Relaxed surfaces of Y3Sc2Fe3O12 (Ia-3d)

Miller indices refer to the conventional cell with roughly a = 12.5 Å. A slab's termination, or an adsorbate's site, needn't be the most stable one. Unless it was free, the lattice is the bulk crystal's, which may come from another functional.

A (100) slab (24 Fe, 96 O, 16 Sc and 24 Y atoms), relaxed in r2SCAN+U with the first 60 atoms held:
160
Lattice="12.5509 0 0 0 12.5509 0 0 0 27.8509" pbc="T T F"
O 0.744 1.933 12.02
O 11.807 4.343 12.02
O 5.531 8.208 12.02
O 7.02 10.618 12.02
Sc 0 0 12.357
Sc 6.275 0 12.357
Y 3.138 1.569 12.357
Fe 9.413 1.569 12.357
Fe 3.138 4.707 12.357
Y 9.413 4.707 12.357
Sc 0 6.275 12.357
Sc 6.275 6.275 12.357
Y 3.138 7.844 12.357
Fe 9.413 7.844 12.357
Fe 3.138 10.982 12.357
Y 9.413 10.982 12.357
O 5.531 1.933 12.693
O 7.02 4.343 12.693
O 0.744 8.208 12.693
O 11.807 10.618 12.693
O 8.208 0.336 13.101
O 4.343 5.939 13.101
O 10.618 6.612 13.101
O 1.933 12.215 13.101
O 10.157 2.801 13.562
O 2.394 3.474 13.562
O 8.669 9.077 13.562
O 3.882 9.75 13.562
Y 0 3.138 13.925
Fe 6.275 3.138 13.925
Fe 0 9.413 13.925
Y 6.275 9.413 13.925
O 12.215 0.744 14.289
O 0.336 5.531 14.289
O 6.612 7.02 14.289
O 5.939 11.807 14.289
O 3.474 1.205 14.75
O 9.077 5.07 14.75
O 2.801 7.48 14.75
O 9.75 11.346 14.75
O 7.48 2.394 15.158
O 5.07 3.882 15.158
O 11.346 8.669 15.158
O 1.205 10.157 15.158
Y 1.569 0 15.494
Fe 4.707 0 15.494
Y 7.844 0 15.494
Fe 10.982 0 15.494
Sc 3.138 3.138 15.494
Sc 9.413 3.138 15.494
Fe 1.569 6.275 15.494
Y 4.707 6.275 15.494
Fe 7.844 6.275 15.494
Y 10.982 6.275 15.494
Sc 3.138 9.413 15.494
Sc 9.413 9.413 15.494
O 1.205 2.394 15.831
O 11.346 3.882 15.831
O 5.07 8.669 15.831
O 7.48 10.157 15.831
Fe 6.198 4.26 7.795
O 6.07 6.104 7.827
Y 0.05 3.139 7.899
O 0.32 0.973 7.992
O 12.286 5.326 8.047
O 6.445 12.211 7.994
O 7.9 4.109 8.36
O 3.329 5.14 8.543
O 2.813 11.34 8.518
O 9.248 1.224 8.583
O 9.752 7.459 8.561
O 5.273 2.988 8.718
O 1.311 8.504 8.968
O 11.221 10.315 8.986
Fe 1.596 0.084 9.061
Fe 7.788 0.098 9.101
Fe 11.01 6.213 9.126
Fe 4.711 6.231 9.204
Sc 9.342 3.088 9.319
Sc 3.338 3.239 9.325
Y 1.534 6.374 9.294
Y 7.947 6.41 9.335
Sc 9.454 9.408 9.299
Sc 3.036 9.467 9.305
Y 4.758 12.283 9.279
Y 10.987 12.464 9.304
O 11.326 2.654 9.513
O 1.321 3.651 9.523
O 7.544 8.562 9.634
O 2.976 1.278 9.715
O 4.932 10.155 9.737
O 3.606 7.509 9.944
O 8.945 11.346 9.934
O 9.766 5.061 10.012
O 5.971 5.45 10.417
O 12.167 6.951 10.43
O 0.42 11.952 10.4
O 6.574 0.844 10.453
Y 12.537 9.408 10.547
Fe 6.294 9.398 10.715
Fe 0.034 3.161 10.829
Y 6.268 3.068 10.87
O 8.613 2.813 11.148
O 3.926 3.454 11.189
O 10.149 9.075 11.163
O 2.35 9.758 11.176
O 10.621 0.364 11.586
O 1.938 5.916 11.574
O 8.21 6.584 11.664
O 4.316 12.262 11.668
O 9.714 1.194 16.196
O 2.855 5.098 16.185
O 9.045 7.497 16.274
O 3.481 11.345 16.254
O 5.938 0.755 16.654
O 6.595 5.547 16.679
O 0.318 7.08 16.703
O 12.214 11.764 16.707
Fe 6.295 9.385 17.023
Y 12.516 9.451 17.068
Y 6.237 3.105 17.22
Fe 0.027 3.166 17.157
O 3.867 2.695 17.368
O 8.747 3.588 17.392
O 2.447 9.084 17.434
O 10.148 9.76 17.437
O 10.585 5.889 17.905
O 8.197 12.124 17.866
O 1.89 0.328 17.991
O 11.758 1.831 18.144
O 0.847 4.554 18.134
O 4.278 6.627 18.095
O 5.72 10.655 18.297
O 6.792 8.122 18.364
Sc 6.282 0.182 18.516
Y 9.432 1.561 18.512
Y 3.187 4.515 18.545
Sc 12.542 6.294 18.524
Y 3.153 11.026 18.527
Sc 6.262 6.05 18.567
Y 9.371 7.868 18.564
Sc 12.465 12.534 18.574
Fe 9.337 4.705 18.679
Fe 9.383 10.954 18.732
Fe 3.176 1.558 18.79
O 7.192 1.852 18.808
Fe 3.165 7.939 18.776
O 5.44 4.354 18.859
O 11.552 8.097 19.131
O 0.804 10.611 19.103
O 4.38 0.171 19.299
O 8.231 6.042 19.32
O 10.564 12.265 19.318
O 1.589 7.2 19.569
O 2.688 2.916 19.839
O 9.69 3.48 19.795
O 8.448 9.698 19.809
Fe 0.572 8.883 19.87
O 4.027 9.213 19.868
Y 6.248 9.439 19.93

A (110) slab (24 Fe, 96 O, 16 Sc and 24 Y atoms, net moment 2 μB), relaxed in r2SCAN+U with the first 84 atoms held:
160
Lattice="10.8694 0 0 -3.6231 10.2478 0 0 0 33.0497" pbc="T T F"
Sc 1.812 2.562 12.087
Sc 7.246 2.562 12.087
Sc 0 7.686 12.087
Sc 5.435 7.686 12.087
O 7.738 4.581 12.376
O 4.943 5.667 12.376
O 0.931 0.817 12.852
O 3.551 1.744 12.928
O -1.74 8.504 12.928
O 0.88 9.43 12.852
Fe 9.964 0.64 13.197
O 8.986 2.243 13.216
Y -0.906 4.483 13.197
Y 2.717 5.764 13.197
O 3.695 8.005 13.216
Fe 2.717 9.607 13.197
O 1.32 3.821 13.692
O 0.492 6.426 13.692
O 6.366 2.772 13.98
O 6.315 7.475 13.98
Y 2.717 0 14.306
Fe 4.529 2.562 14.306
Y 6.341 5.124 14.306
Fe -2.717 7.686 14.306
O 4.115 4.364 14.632
O 8.566 5.884 14.632
O 9.518 0.044 14.92
O 3.163 10.204 14.92
Y 8.152 1.921 15.415
Fe 0.906 3.202 15.415
O -0.931 3.59 15.396
O 2.743 6.658 15.396
Fe 0.906 7.045 15.415
Y 4.529 8.326 15.415
O 4.083 1.368 15.684
O -2.272 8.88 15.684
O 1.351 1.412 15.761
O 0.46 8.836 15.761
O 7.318 3.987 16.236
O 5.363 6.261 16.236
Sc 0 0 16.525
Sc 5.435 0 16.525
Sc -1.812 5.124 16.525
Sc 3.623 5.124 16.525
O 1.883 3.987 16.813
O -0.072 6.261 16.813
O 6.786 1.412 17.289
O 5.895 8.836 17.289
O 9.518 1.368 17.365
O 3.163 8.88 17.365
Y 2.717 1.921 17.634
Fe 6.341 3.202 17.634
Fe 6.341 7.045 17.634
Y -0.906 8.326 17.634
O 4.504 3.59 17.654
O 8.177 6.658 17.654
O 4.083 0.044 18.129
O -2.272 10.204 18.129
O -1.32 4.364 18.418
O 3.131 5.884 18.418
Y 8.152 0 18.744
Fe -0.906 2.562 18.744
Y 0.906 5.124 18.744
Fe 2.717 7.686 18.744
O 0.931 2.772 19.069
O 0.88 7.475 19.069
O 6.754 3.821 19.358
O 5.927 6.426 19.358
O 3.551 2.243 19.834
O -1.74 8.005 19.834
Fe 4.529 0.64 19.853
Y 4.529 4.483 19.853
Y 8.152 5.764 19.853
Fe -2.717 9.607 19.853
O 8.986 1.744 20.122
O 3.695 8.504 20.122
O 6.366 0.817 20.198
O 6.315 9.43 20.198
O 2.304 4.581 20.674
O -0.492 5.667 20.674
Sc 1.812 2.562 20.962
Sc 7.246 2.562 20.962
Sc 0 7.686 20.962
Sc 5.435 7.686 20.962
O 6.044 1.886 7.62
Sc 5.447 0.128 7.701
O 3.503 0.133 7.931
Sc 3.294 4.791 7.861
O 5.138 9.157 8.182
O 2.001 3.49 8.259
O -0.161 7.002 8.447
O 2.461 6.339 8.524
Fe 2.46 1.682 8.628
Fe -0.84 8.63 8.711
O -2.686 8.802 8.844
Y 6.74 3.458 8.931
O -1.041 3.936 8.852
Y 6.399 7.579 8.856
O 4.844 4.736 8.991
O 7.414 5.508 9.22
O 2.322 9.609 9.44
Y 0.539 5.355 9.626
Fe 2.685 7.7 9.805
O 10.426 0.906 9.869
Fe -0.892 2.601 9.922
Y 4.647 10.196 9.963
O 8.136 2.264 10.164
O 4.48 7.796 10.306
O 2.399 1.343 10.495
O -0.452 9.025 10.557
O 5.564 2.885 10.83
Fe 4.534 4.493 10.921
Fe 8.08 5.843 10.929
O 7.184 7.504 11.014
Y -2.655 9.65 10.985
Y 4.465 0.61 11.083
O 0.085 3.424 11.214
O 1.698 6.901 11.173
O -0.953 5.988 11.313
O 2.775 4.282 11.386
O 6.707 0.567 11.826
O 5.877 9.691 11.848
O 1.272 0.567 21.223
O 0.442 9.691 21.202
O 8.209 4.282 21.668
O 4.483 5.988 21.734
O 5.519 3.421 21.836
O 7.134 6.902 21.875
Y 9.902 0.61 21.967
O 1.75 7.505 22.036
Fe -0.9 4.494 22.13
Fe 2.646 5.843 22.12
Y 2.78 9.65 22.064
O 0.13 2.886 22.22
O 4.985 9.026 22.494
O 7.836 1.344 22.554
O -0.953 7.794 22.744
O 2.704 2.265 22.886
Fe 4.547 2.598 23.132
Y -0.787 10.195 23.087
O 4.993 0.902 23.181
Fe 8.121 7.699 23.245
Y 5.977 5.353 23.419
O -3.111 9.607 23.609
O 1.982 5.509 23.83
Y 1.307 3.458 24.119
O -0.588 4.739 24.059
O 4.399 3.937 24.199
Y 0.964 7.579 24.194
O 2.75 8.804 24.206
Fe 4.595 8.628 24.339
Fe 7.9 1.679 24.421
O 7.893 6.337 24.524
O 5.275 7 24.599
O 7.443 3.486 24.793
O -0.298 9.156 24.869
O 8.94 0.129 25.12
Sc 8.731 4.791 25.189
Sc 0.014 0.127 25.348
O 0.609 1.886 25.427

A (100) slab (24 Fe, 96 O, 16 Sc and 24 Y atoms, net moment 4 μB), relaxed in r2SCAN+U with the first 64 atoms held:
160
Lattice="12.5509 0 0 0 12.5509 0 0 0 27.3902" pbc="T T F"
O 3.882 2.801 11.515
O 8.669 3.474 11.515
O 2.394 9.077 11.515
O 10.157 9.75 11.515
O 1.933 0.336 11.976
O 10.618 5.939 11.976
O 4.343 6.612 11.976
O 8.208 12.215 11.976
O 11.807 1.933 12.384
O 0.744 4.343 12.384
O 7.02 8.208 12.384
O 5.531 10.618 12.384
Sc 0 0 12.72
Sc 6.275 0 12.72
Fe 3.138 1.569 12.72
Y 9.413 1.569 12.72
Y 3.138 4.707 12.72
Fe 9.413 4.707 12.72
Sc 0 6.275 12.72
Sc 6.275 6.275 12.72
Fe 3.138 7.844 12.72
Y 9.413 7.844 12.72
Y 3.138 10.982 12.72
Fe 9.413 10.982 12.72
O 7.02 1.933 13.057
O 5.531 4.343 13.057
O 11.807 8.208 13.057
O 0.744 10.618 13.057
O 4.343 0.336 13.465
O 8.208 5.939 13.465
O 1.933 6.612 13.465
O 10.618 12.215 13.465
O 2.394 2.801 13.925
O 10.157 3.474 13.925
O 3.882 9.077 13.925
O 8.669 9.75 13.925
Y 0 3.138 14.289
Fe 6.275 3.138 14.289
Fe 0 9.413 14.289
Y 6.275 9.413 14.289
O 0.336 0.744 14.653
O 12.215 5.531 14.653
O 5.939 7.02 14.653
O 6.612 11.807 14.653
O 9.077 1.205 15.114
O 3.474 5.07 15.114
O 9.75 7.48 15.114
O 2.801 11.346 15.114
O 5.07 2.394 15.522
O 7.48 3.882 15.522
O 1.205 8.669 15.522
O 11.346 10.157 15.522
Fe 1.569 0 15.858
Y 4.707 0 15.858
Fe 7.844 0 15.858
Y 10.982 0 15.858
Sc 3.138 3.138 15.858
Sc 9.413 3.138 15.858
Y 1.569 6.275 15.858
Fe 4.707 6.275 15.858
Y 7.844 6.275 15.858
Fe 10.982 6.275 15.858
Sc 3.138 9.413 15.858
Sc 9.413 9.413 15.858
O 10.358 2.838 7.645
O 2.193 3.438 7.645
O 8.47 9.106 7.645
O 4.081 9.721 7.645
Fe 6.275 3.138 8.065
Fe 0 9.413 8.062
Y 0 3.138 8.21
Y 6.275 9.413 8.209
O 12.337 0.836 8.44
O 0.214 5.44 8.44
O 6.491 7.115 8.441
O 6.06 11.711 8.441
O 3.438 1.178 8.918
O 9.113 5.097 8.918
O 2.839 7.454 8.916
O 9.712 11.372 8.916
O 7.511 2.285 9.102
O 5.04 3.991 9.102
O 11.317 8.563 9.103
O 1.234 10.263 9.103
Fe 11.015 0.038 9.495
Sc 3.158 3.133 9.511
Sc 9.393 3.143 9.511
Fe 1.536 6.238 9.495
Fe 7.812 6.314 9.496
Sc 3.119 9.408 9.511
Sc 9.432 9.418 9.511
Fe 4.739 12.512 9.496
Y 1.571 0.093 9.697
Y 10.98 6.182 9.697
Y 4.704 6.369 9.697
Y 7.847 12.457 9.697
O 1.244 2.429 10.018
O 11.307 3.846 10.018
O 5.029 8.706 10.019
O 7.522 10.121 10.019
O 9.76 1.214 10.304
O 2.791 5.062 10.304
O 9.067 7.49 10.305
O 3.484 11.337 10.305
O 5.927 0.75 10.791
O 6.624 5.526 10.791
O 0.349 7.026 10.791
O 12.202 11.801 10.791
Fe 0 3.138 11.199
Y 6.275 3.138 11.176
Y 0 9.413 11.171
Fe 6.275 9.413 11.199
O 11.352 2.441 16.222
O 1.198 3.834 16.222
O 7.477 8.7 16.224
O 5.074 10.126 16.224
O 2.877 1.138 16.594
O 9.674 5.138 16.594
O 3.409 7.446 16.569
O 9.142 11.38 16.569
O 6.661 0.74 17.091
O 5.89 5.536 17.091
O 12.129 7.067 17.091
O 0.422 11.759 17.091
Fe 0 3.138 17.579
Fe 6.275 9.413 17.569
Y 6.275 3.138 17.706
Y 0 9.413 17.72
O 8.671 2.931 17.803
O 3.88 3.345 17.803
O 10.104 9.131 17.864
O 2.447 9.696 17.864
O 10.744 0.475 18.2
O 1.807 5.8 18.2
O 8.114 6.794 18.267
O 4.436 12.032 18.267
O 0.935 1.892 18.636
O 11.616 4.383 18.636
O 5.322 8.222 18.66
O 7.229 10.605 18.66
Y 3.248 1.454 18.802
Fe 9.303 1.537 18.812
Fe 3.248 4.739 18.812
Y 9.303 4.821 18.802
Y 3.033 7.643 18.788
Y 9.518 11.184 18.788
Sc 12.47 6.295 18.91
Fe 9.448 7.831 18.92
Fe 3.103 10.995 18.92
Sc 0.081 12.532 18.91
Sc 6.444 0.024 18.961
Sc 6.107 6.252 18.961
O 5.433 1.715 19.294
O 7.118 4.561 19.294
O 0.861 8.029 19.289
O 11.69 10.797 19.289
O 8.313 0.264 19.746
O 4.237 6.012 19.746
O 10.504 6.614 19.706
O 2.047 12.212 19.706

A (211) slab (24 Fe, 96 O, 16 Sc and 24 Y atoms), relaxed in r2SCAN+U with the first 64 atoms held:
160
Lattice="10.8694 0 0 0 17.7497 0 0 0 26.1017" pbc="T T F"
O 6.786 3.673 10.983
O 1.351 5.202 10.983
O 4.554 12.184 11.106
O 9.989 14.441 11.106
O 8.986 0.84 11.315
O 3.551 8.034 11.315
Y 2.717 3.328 11.493
Y 8.152 5.547 11.493
Fe 2.717 12.203 11.493
Fe 8.152 14.422 11.493
O 3.551 1.129 11.815
O 8.986 7.746 11.815
O 8.127 10.768 11.923
O 2.692 15.857 11.923
Sc 1.812 0 12.133
Sc 7.246 0 12.133
Fe 9.964 2.219 12.133
Fe 4.529 6.656 12.133
Sc 1.812 8.875 12.133
Sc 7.246 8.875 12.133
Fe 9.964 11.094 12.133
Fe 4.529 15.531 12.133
O 0.931 1.893 12.344
O 6.366 6.982 12.344
O 5.506 10.004 12.452
O 0.072 16.621 12.452
Fe 6.341 3.328 12.774
Fe 0.906 5.547 12.774
Y 6.341 12.203 12.774
Y 0.906 14.422 12.774
O 0.072 9.715 12.952
O 5.506 16.909 12.952
O 4.504 3.309 13.161
O 9.938 5.566 13.161
O 2.272 12.548 13.284
O 10.409 12.472 13.328
O 7.707 14.076 13.284
O 4.974 14.153 13.328
O 6.754 1.605 13.393
O 1.32 7.27 13.393
O 1.883 4.149 13.558
O 7.318 4.726 13.558
O 9.55 2.545 13.935
O 4.115 6.33 13.935
O 2.692 9.639 13.878
O 8.127 16.986 13.878
Y 4.529 1.109 14.055
Y 9.964 7.765 14.055
Fe 4.529 9.984 14.055
Fe 9.964 16.64 14.055
O 2.304 0.288 14.153
O 7.738 8.586 14.153
Y 0.906 2.219 14.695
Sc 3.623 4.437 14.695
Sc 9.058 4.437 14.695
Y 6.341 6.656 14.695
Y 0.906 11.094 14.695
O 4.974 11.708 14.651
O 7.707 11.708 14.739
Sc 3.623 13.312 14.695
Sc 9.058 13.312 14.695
O 2.272 14.917 14.739
O 10.409 14.917 14.651
Y 6.341 15.531 14.695
Fe 2.847 12.083 7.935
Fe 8.282 14.542 7.935
O 1.03 12.123 8.107
O 6.465 14.502 8.106
O 3.107 10.343 8.453
O 9.061 13.001 8.467
O 3.626 13.624 8.467
O 8.542 16.282 8.453
O 9.877 2.502 8.717
O 4.442 6.373 8.717
O 6.009 11.376 8.928
O 0.574 15.248 8.928
O 9.592 9.34 9.095
O 4.157 17.284 9.095
Fe 0.646 1.514 9.183
Fe 6.081 7.361 9.183
Y 0.825 10.203 9.222
Y 6.259 16.422 9.222
Sc 5.473 13.228 9.441
Sc 0.038 13.396 9.441
O 4.422 2.863 9.635
O 1.555 3.112 9.565
O 6.99 5.763 9.565
O 9.857 6.011 9.635
Y 8.103 11.101 9.57
Y 2.669 15.524 9.57
Sc 10.738 4.222 9.664
Sc 5.303 4.653 9.664
Y 8.055 2.251 9.856
Y 2.62 6.624 9.856
Fe 4.484 1.073 10.114
Fe 9.918 7.802 10.114
O 6.586 8.959 10.095
O 1.151 17.665 10.095
Y 4.645 10.125 10.176
Y 10.08 16.5 10.176
O 6.423 0.731 10.252
O 0.989 8.144 10.252
O 10.4 11.557 10.393
O 4.965 15.068 10.393
O 7.173 13.033 10.736
O 1.738 13.592 10.736
O 2.249 10.487 10.975
O 7.684 16.137 10.975
O 9.424 3.655 11.08
O 3.989 5.219 11.08
O 10.428 0.275 15.22
O 4.993 8.6 15.22
Y 8.197 1.146 15.422
Y 2.762 7.728 15.422
Fe 8.129 9.98 15.379
Fe 2.694 16.645 15.379
O 3.146 2.546 15.493
O 8.581 6.329 15.493
O 10.007 9.614 15.5
O 4.572 17.011 15.5
O 10.813 4.059 15.777
O 5.378 4.816 15.777
O 10.518 12.579 15.972
O 5.083 14.045 15.972
O 5.969 1.632 16.053
O 0.534 7.243 16.053
O 8.15 3.299 16.183
O 2.715 5.575 16.183
O 2.372 12.522 16.22
O 7.807 14.102 16.22
Y 6.223 12.255 16.413
Y 0.789 14.37 16.413
O 1.708 9.795 16.619
O 7.142 16.83 16.619
Fe 6.324 3.428 16.701
Fe 0.89 5.446 16.701
O 7.063 10.14 16.86
O 1.628 16.485 16.86
Sc 5.349 0.098 17.11
Sc 10.783 8.777 17.11
Sc 0.019 0.004 17.174
O 1.001 1.813 17.183
O 6.436 7.062 17.183
Sc 5.453 8.871 17.174
Fe 2.911 11.062 17.181
Fe 8.346 15.563 17.181
Fe 2.859 2.233 17.4
Fe 8.294 6.642 17.399
O 9.229 1.097 17.471
O 3.794 7.777 17.471
O 4.64 10.875 17.564
O 10.074 15.749 17.564
Y 9.927 3.226 17.703
Y 4.492 5.649 17.703
O 3.831 0.808 17.996
O 9.266 8.067 17.996
O 3.393 3.785 18.239
O 8.829 5.09 18.238
O 5.896 4.058 18.358
O 0.462 4.817 18.358
